Relaxed point defects in FeRh (Pm-3m)

Each is one defect in a periodic cell, named by the atoms that it adds and removes. Nearby atoms may have rearranged, and its site needn't be the most stable one. Unless it was free, the lattice is the bulk crystal's, which may come from another functional.

One Fe vacancy (Fe31Rh32, net moment 140.3 μB), relaxed in r2SCAN:
63
Lattice="5.9847 -5.9847 -5.9847 5.9847 5.9847 -5.9847 5.9847 5.9847 5.9847" pbc="T T T"
Fe 8.986 0 -8.986
Rh 7.48 -1.495 -7.48
Rh 7.48 1.495 -7.48
Rh 10.474 1.495 -7.479
Fe 5.985 -3.031 -5.985
Fe 5.985 0 -5.985
Fe 8.977 0 -5.985
Fe 5.985 3.031 -5.985
Fe 8.968 3.001 -5.985
Fe 11.969 2.992 -5.985
Rh 4.492 -4.492 -4.492
Rh 4.49 -1.495 -4.49
Rh 7.48 -1.495 -4.49
Rh 4.49 1.495 -4.49
Rh 7.48 1.495 -4.49
Rh 10.474 1.495 -4.49
Rh 4.492 4.492 -4.492
Rh 7.477 4.492 -4.492
Rh 10.475 4.49 -4.49
Rh 13.464 4.49 -4.49
Fe 2.992 -2.992 -2.992
Fe 5.985 -3.001 -3.001
Fe 2.984 0 -2.984
Fe 5.985 0 -2.992
Fe 8.986 0 -2.984
Fe 2.992 2.992 -2.992
Fe 5.985 3.001 -3.001
Fe 8.977 2.992 -2.992
Fe 11.969 2.984 -2.984
Fe 5.985 5.985 -3.031
Fe 8.968 5.985 -3.001
Fe 11.969 5.985 -2.992
Rh 1.493 -1.493 -1.493
Rh 4.49 -1.495 -1.495
Rh 7.479 -1.495 -1.495
Rh 1.493 1.493 -1.493
Rh 4.49 1.495 -1.495
Rh 7.479 1.495 -1.495
Rh 10.477 1.493 -1.493
Rh 4.49 4.49 -1.495
Rh 7.48 4.49 -1.495
Rh 10.474 4.49 -1.495
Rh 7.48 7.48 -1.495
Rh 10.474 7.479 -1.495
Fe 2.953 0 0
Fe 5.985 0 0
Fe 9.016 0 0
Fe 2.984 2.984 0
Fe 5.985 2.992 0
Fe 8.986 2.984 0
Fe 5.985 5.985 0
Fe 8.977 5.985 0
Fe 8.986 8.986 0
Rh 1.493 1.493 1.493
Rh 4.49 1.495 1.495
Rh 7.479 1.495 1.495
Rh 4.49 4.49 1.495
Rh 7.48 4.49 1.495
Rh 7.48 7.48 1.495
Fe 2.992 2.992 2.992
Fe 5.985 3.001 3.001
Fe 5.985 5.985 3.031
Rh 4.492 4.492 4.492
